Relaxed structures from a DFT study of these cases:
- tetraisopropoxohafnium adsorbed on amorphous MoO3 with 4.1 OH per nm² (a model of molybdenum's native oxide)
- the reaction O-H* + Hf(OiPr)4 → O-Hf(OiPr)3* + iPrOH (Hf(OiPr)4 = tetraisopropoxohafnium) on amorphous MoO3 with 4.1 OH per nm² (a model of molybdenum's native oxide)
- the reaction Hf(OiPr)4 → Hf(OiPr)3* + OiPr* (Hf(OiPr)4 = tetraisopropoxohafnium) on amorphous MoO3 with 4.1 OH per nm² (a model of molybdenum's native oxide)

They can include metastable forms and reference structures, such as a clean host or a free molecule. Learned potentials proposed many of the starting structures, and made any amorphous part.

A slab (C12H34HfMo24O79), relaxed in r2SCAN+rVV10 with the first 43 atoms held:
150
Lattice="13 0 0 -6.5 11.2583 0 0 0 35" pbc="T T F"
O -2.151 4.494 6
O -0.95 9.185 7.228
O 8.567 1.091 7.396
Mo -2.117 4.834 7.626
O -1.539 6.527 7.747
O 6.435 5.624 7.984
O 9.152 5.327 8.115
O -0.499 4.087 8.322
O 10.257 3.019 8.429
O 5.813 8.746 8.506
O 2.169 2.164 8.592
O 3.189 4.625 8.637
Mo -1.074 8.255 8.609
O 0.763 7.199 8.722
Mo 8.963 1.84 8.828
O 2.924 8.847 8.979
O 7.749 3.328 9.081
Mo 7.602 5.463 9.164
O -2.623 8.65 9.317
O 4.824 2.537 9.488
Mo 2.947 3.269 9.6
O 0.022 9.267 9.84
O 9.829 0.616 9.915
O -0.38 1.605 9.936
O 7.693 7.056 9.885
Mo 1.635 8.255 9.87
Mo -0.291 3.282 9.985
O -5.095 9.765 10.029
O 7.378 1.193 10.089
Mo 6.277 8.704 10.109
O -2.503 11.09 10.23
Mo 6.331 2.698 10.397
O 1.331 3.843 10.587
O 6.424 4.612 10.554
O -1.199 6.78 10.633
O 5.244 7.024 10.683
O 5.21 9.742 10.908
Mo -3.538 9.984 10.949
O 9.081 5.018 10.977
O -1.529 3.874 11.064
O 2.178 7.141 11.236
O 3.85 4.557 11.278
O 2.118 9.838 11.312
O 2.991 2.051 11.429
Mo 9.033 0.247 11.623
O 9.072 2.44 11.678
Mo 4.906 5.764 11.896
O -2.703 8.593 12.01
O 6 2.456 12.057
Mo 9.68 4.019 12.258
Mo -1.516 7.223 12.257
O -4.11 10.891 12.335
O 7.125 8.311 12.451
O 10.321 0.187 12.682
O 0.132 7.748 12.808
O 7.553 0.499 12.866
O -2.15 5.735 12.928
Mo 2.737 1.707 13.121
O 0.834 1.957 13.123
O 6.133 5.141 13.074
O 3.908 6.678 13.082
Mo 1.95 7.082 13.216
O 4.574 0.773 13.403
O 11.088 3.085 13.473
O 8.618 4.371 13.613
O 3.3 3.115 13.845
O 1.481 5.588 13.826
Mo 6.231 1.135 13.926
Mo 7.128 8.384 14.187
Mo -0.566 2.268 14.315
O 2.225 8.19 14.495
O 6.524 2.785 14.602
O -1.961 7.871 14.587
O -4.399 9.08 14.85
O 5.789 9.342 14.799
O 2.408 0.728 14.91
Mo 6.74 4.691 14.918
O 7.151 6.698 14.895
O 11.859 0.769 15.046
H 9.875 4.624 14.956
O 6.364 0.135 15.308
H 2.996 9.371 15.28
O 0.032 3.232 15.552
O -2.548 4.606 15.736
O 5.277 4.883 15.705
O 3.433 10.136 15.749
H -1.473 10.662 15.761
H 2.574 5.639 15.963
H 8.411 6.78 15.998
Mo -2.57 8.264 16.139
O -2.313 10.233 16.085
O 7.911 4.506 16.217
Mo 5.049 10.503 16.493
Mo -4.188 11.135 16.475
O -3.791 6.867 16.574
O -5.951 10.958 16.666
C 2.494 5.71 17.052
H 3.253 7.716 17.125
O -1.345 7.77 17.222
H 1.934 3.65 17.265
O 1.184 6.169 17.344
H 4.504 6.477 17.3
H 3.676 3.932 17.363
Mo 9.717 4.568 17.454
O 5.367 9.178 17.481
O -3.934 9.33 17.457
O 2.773 1.002 17.623
C 2.7 4.329 17.642
C 3.48 6.743 17.562
H 0.901 9.676 17.577
O 11.035 0.503 17.698
H 10.646 1.424 17.654
H -4.753 8.875 17.694
O 9.902 2.901 17.809
H 6.858 6.088 17.795
O -1.908 5.369 18.229
H 6.086 3.823 18.411
H 2.272 9.332 18.643
C 1.339 9.891 18.556
H -1.4 10.152 18.623
H 1.571 10.958 18.601
H 2.629 4.363 18.733
O 8.412 5.075 18.667
Hf -0.15 6.44 18.673
H 3.406 6.834 18.651
C 7.125 5.676 18.776
H 0.855 2.697 19.215
H -0.902 2.93 19.16
C 6.131 4.604 19.171
H 5.136 5.034 19.282
H 8.02 7.501 19.513
O 0.099 8.112 19.599
C -0.924 10.285 19.596
H 5.766 0.092 19.739
C 0.373 9.494 19.662
C -0.044 2.795 19.824
C 7.22 6.808 19.783
H 6.276 7.354 19.813
H 6.428 4.154 20.12
O 0.256 5.174 20.051
H -0.187 1.866 20.381
H -1.618 9.949 20.368
H 0.85 9.684 20.634
C 0.063 3.979 20.774
H 7.436 6.417 20.778
H -2.059 4.24 21.015
H 0.943 3.843 21.419
C -1.174 4.118 21.647
H -1.314 3.232 22.268
H -1.087 4.99 22.296

A slab (C12H34HfMo24O79), relaxed in r2SCAN+rVV10 with the first 43 atoms held:
150
Lattice="13 0 0 -6.5 11.2583 0 0 0 35" pbc="T T F"
O -2.15 4.494 6
O -0.95 9.185 7.229
O 8.567 1.091 7.396
Mo -2.117 4.834 7.626
O -1.539 6.527 7.747
O 6.435 5.624 7.984
O 9.152 5.327 8.115
O -0.499 4.086 8.322
O 10.257 3.019 8.43
O 5.812 8.746 8.506
O 2.169 2.164 8.592
O 3.189 4.625 8.637
Mo -1.074 8.255 8.609
O 0.763 7.199 8.722
Mo 8.962 1.84 8.828
O 2.924 8.847 8.979
O 7.749 3.328 9.081
Mo 7.602 5.463 9.164
O -2.623 8.65 9.317
O 4.824 2.537 9.488
Mo 2.947 3.269 9.6
O 0.022 9.267 9.84
O 9.829 0.616 9.915
O -0.38 1.605 9.937
O 7.693 7.056 9.885
Mo 1.635 8.255 9.87
Mo -0.29 3.282 9.985
O -5.095 9.765 10.029
O 7.378 1.193 10.089
Mo 6.277 8.704 10.109
O -2.503 11.09 10.23
Mo 6.331 2.698 10.397
O 1.331 3.843 10.587
O 6.424 4.612 10.554
O -1.199 6.78 10.633
O 5.244 7.024 10.683
O 5.21 9.742 10.908
Mo -3.538 9.984 10.949
O 9.081 5.018 10.977
O -1.529 3.874 11.064
O 2.178 7.141 11.236
O 3.85 4.557 11.278
O 2.118 9.838 11.312
O 3.007 2.063 11.473
Mo 9.03 0.251 11.623
O 9.083 2.452 11.712
Mo 4.897 5.771 11.894
O -2.707 8.594 11.981
O 5.992 2.445 12.057
Mo 9.659 4.046 12.294
Mo -1.495 7.246 12.253
O -4.114 10.892 12.342
O 7.153 8.258 12.353
O 10.329 0.194 12.667
O 0.182 7.76 12.718
O 7.551 0.503 12.877
O -2.153 5.776 12.956
Mo 2.734 1.664 13.143
O 0.841 1.975 13.108
O 6.128 5.162 13.051
O 3.899 6.686 13.094
Mo 1.955 7.069 13.208
O 4.566 0.742 13.443
O 11.066 3.135 13.554
O 8.574 4.379 13.622
O 1.444 5.578 13.8
Mo 6.229 1.141 13.939
O 3.296 3.037 13.934
Mo 7.154 8.349 14.085
Mo -0.55 2.287 14.303
O -1.712 8.05 14.416
O 2.156 8.185 14.501
O 6.502 2.799 14.619
O -4.38 9.095 14.679
O 5.745 9.25 14.665
O 7.238 6.685 14.822
Mo 6.71 4.704 14.925
O 2.308 0.637 14.977
O 11.94 0.764 15.011
H 2.87 9.458 15.056
O 6.377 0.154 15.323
O 3.377 10.265 15.381
O 0.026 3.247 15.56
O 5.205 4.958 15.61
H 8.756 6.616 15.557
H 10.367 4.231 15.787
H -1.494 10.668 15.759
O -3.381 6.599 16.04
Mo -2.331 8.19 16.011
O -2.295 10.169 16.072
H 1.561 5.278 16.153
O 7.766 4.601 16.315
Mo 4.95 10.351 16.286
Mo -4.276 10.847 16.414
O -6.032 10.534 16.609
O 10.245 3.946 16.702
H 3.697 6.442 16.675
H 3.386 3.82 16.935
O -1.073 7.706 17.047
H 2.309 7.47 17.068
C 1.901 5.357 17.191
H 11.036 1.353 17.275
C 2.831 6.547 17.331
O -3.846 8.941 17.258
O 4.856 9.006 17.274
O 11.055 0.418 17.529
H 1.823 3.233 17.523
H -4.507 8.284 17.55
H 0.85 9.882 17.534
C 2.546 4.046 17.595
H 5.999 6.764 17.591
O 2.591 0.599 17.696
Mo 9.229 5.071 17.87
O 0.748 5.581 17.985
O 7.94 6.438 18.146
H -0.667 10.48 18.237
H 6.083 4.398 18.342
H 3.183 6.632 18.363
C 0.408 10.382 18.401
H 7.338 0.125 18.473
C 6.539 6.511 18.511
H 2.911 4.097 18.624
O -2.418 5.944 18.635
O 8.757 3.901 18.969
C 6.018 5.207 19.07
Hf -0.465 6.541 19.075
H 6.808 8.584 19.098
H 2.665 8.967 19.074
H 4.968 5.336 19.334
C 6.416 7.65 19.506
O 0.099 8.304 19.56
H 5.365 7.814 19.749
C 0.686 9.581 19.662
C 2.177 9.443 19.927
H -1.426 3.238 19.988
H 6.567 4.919 19.967
H 2.633 10.423 20.079
H 1.085 3.451 20.179
H 6.961 7.408 20.421
H 0.218 10.087 20.517
O -0.41 5.61 20.75
H 2.351 8.833 20.815
C -1.526 3.508 21.044
C 0.977 3.713 21.233
H 10.525 4.029 21.175
C -0.362 4.393 21.463
H 1.796 4.379 21.51
H 11.452 2.588 21.631
H 1.055 2.801 21.828
H -0.464 4.638 22.529

A slab (C12H34HfMo24O79), relaxed in r2SCAN+rVV10 with the first 43 atoms held:
150
Lattice="13 0 0 -6.5 11.2583 0 0 0 35" pbc="T T F"
O -2.15 4.494 6
O -0.95 9.185 7.228
O 8.567 1.091 7.396
Mo -2.117 4.834 7.626
O -1.539 6.527 7.747
O 6.435 5.624 7.984
O 9.152 5.327 8.115
O -0.499 4.086 8.322
O 10.257 3.019 8.43
O 5.812 8.746 8.506
O 2.169 2.164 8.592
O 3.189 4.625 8.637
Mo -1.074 8.255 8.609
O 0.763 7.199 8.722
Mo 8.962 1.84 8.828
O 2.924 8.847 8.979
O 7.749 3.328 9.081
Mo 7.602 5.463 9.164
O -2.623 8.65 9.317
O 4.824 2.537 9.488
Mo 2.947 3.269 9.6
O 0.022 9.267 9.84
O 9.829 0.616 9.915
O -0.38 1.605 9.936
O 7.693 7.056 9.885
Mo 1.635 8.255 9.87
Mo -0.29 3.282 9.985
O -5.095 9.765 10.029
O 7.378 1.193 10.089
Mo 6.277 8.704 10.109
O -2.503 11.09 10.23
Mo 6.331 2.698 10.397
O 1.331 3.843 10.587
O 6.424 4.612 10.554
O -1.199 6.78 10.633
O 5.244 7.024 10.683
O 5.21 9.742 10.908
Mo -3.538 9.984 10.949
O 9.081 5.018 10.977
O -1.529 3.874 11.064
O 2.178 7.141 11.236
O 3.85 4.557 11.278
O 2.118 9.838 11.312
O 2.896 2.064 11.511
Mo 8.998 0.255 11.625
O 9.013 2.458 11.714
Mo 4.927 5.747 11.887
O 5.977 2.448 12.049
O -2.601 8.664 12.016
Mo -1.448 7.274 12.246
Mo 9.663 4.024 12.28
O -4.145 10.864 12.343
O 7.044 8.14 12.394
O 10.273 0.217 12.7
O 0.224 7.804 12.708
O 7.494 0.47 12.849
O -2.163 5.854 12.988
O 6.069 5.028 13.123
O 3.937 6.676 13.068
Mo 2.616 1.675 13.189
Mo 1.993 7.118 13.212
O 0.756 1.973 13.338
O 11.164 3.132 13.315
O 4.522 0.766 13.415
O 8.624 4.429 13.632
Mo 6.178 1.108 13.929
O 1.489 5.654 13.862
O 3.231 3.025 13.977
Mo 7.315 8.229 14.106
O -3.97 8.475 14.374
Mo -0.662 2.469 14.502
O 2.282 8.253 14.47
O 6.508 2.77 14.604
O -1.341 7.919 14.721
H -3.409 5.922 14.784
O 6.36 9.514 14.85
O 7.014 6.625 14.896
O 2.357 0.55 14.983
Mo 6.682 4.664 14.952
H 3.203 9.362 15.072
O 6.311 0.111 15.304
O 11.988 0.934 15.287
O 3.767 10.111 15.435
O 0.119 3.563 15.546
O 10.531 3.247 15.705
O -3.262 6.197 15.708
H -1.586 10.467 15.717
O 5.266 4.822 15.81
Mo -2.523 7.959 15.945
O -2.382 9.99 16.043
O 7.921 4.379 16.267
H 1.118 6.185 16.404
Mo 5.213 10.411 16.479
Mo -4.158 10.964 16.538
H 2.858 6.149 16.722
H -0.764 4.456 16.896
Mo 9.707 4.014 17.03
O -4.212 8.945 16.97
O -5.91 10.975 16.968
C 1.876 5.945 17.155
H 1.013 8.543 17.337
O 5.395 8.966 17.316
H 1.817 4.878 17.376
O -1.75 7.523 17.404
H 8.037 8.555 17.435
O -1.489 4.71 17.5
O 3.029 0.7 17.696
H 10.439 1.037 17.7
H 2.737 8.517 17.744
O 10.943 0.203 17.779
H 7.268 6.742 17.798
O 9.407 2.668 18.015
C 1.738 8.268 18.107
C 1.645 6.78 18.403
O 9.473 5.424 18.463
H 7.636 4.524 18.764
C 7.44 6.647 18.874
H -0.437 2.584 19.021
O 0.386 6.473 18.951
H 1.537 8.856 19.003
H -1.007 9.585 18.973
C 8.202 5.371 19.172
Hf -1.467 6.087 19.225
H 2.404 6.52 19.156
H 8.003 7.504 19.254
H 6.465 6.632 19.361
H 0.879 3.666 19.517
H -3.369 9.134 19.526
C 0.17 2.914 19.869
C -1.392 9.807 19.97
H -1.661 10.864 20.008
H 0.732 2.054 20.238
O -2.248 7.57 20.207
C -2.594 8.932 20.284
O -1.379 4.652 20.509
H 10.604 2.187 20.591
C 8.428 5.136 20.649
H -0.596 9.619 20.695
H 8.991 4.219 20.811
C -0.722 3.489 20.961
H 7.461 5.049 21.148
H 8.982 5.966 21.091
C 11.244 2.477 21.429
C -3.175 9.225 21.657
H -3.495 10.266 21.729
H 11.728 1.58 21.819
H -0.093 3.774 21.816
H -4.035 8.582 21.855
H 10.619 2.903 22.215
H -2.423 9.036 22.426
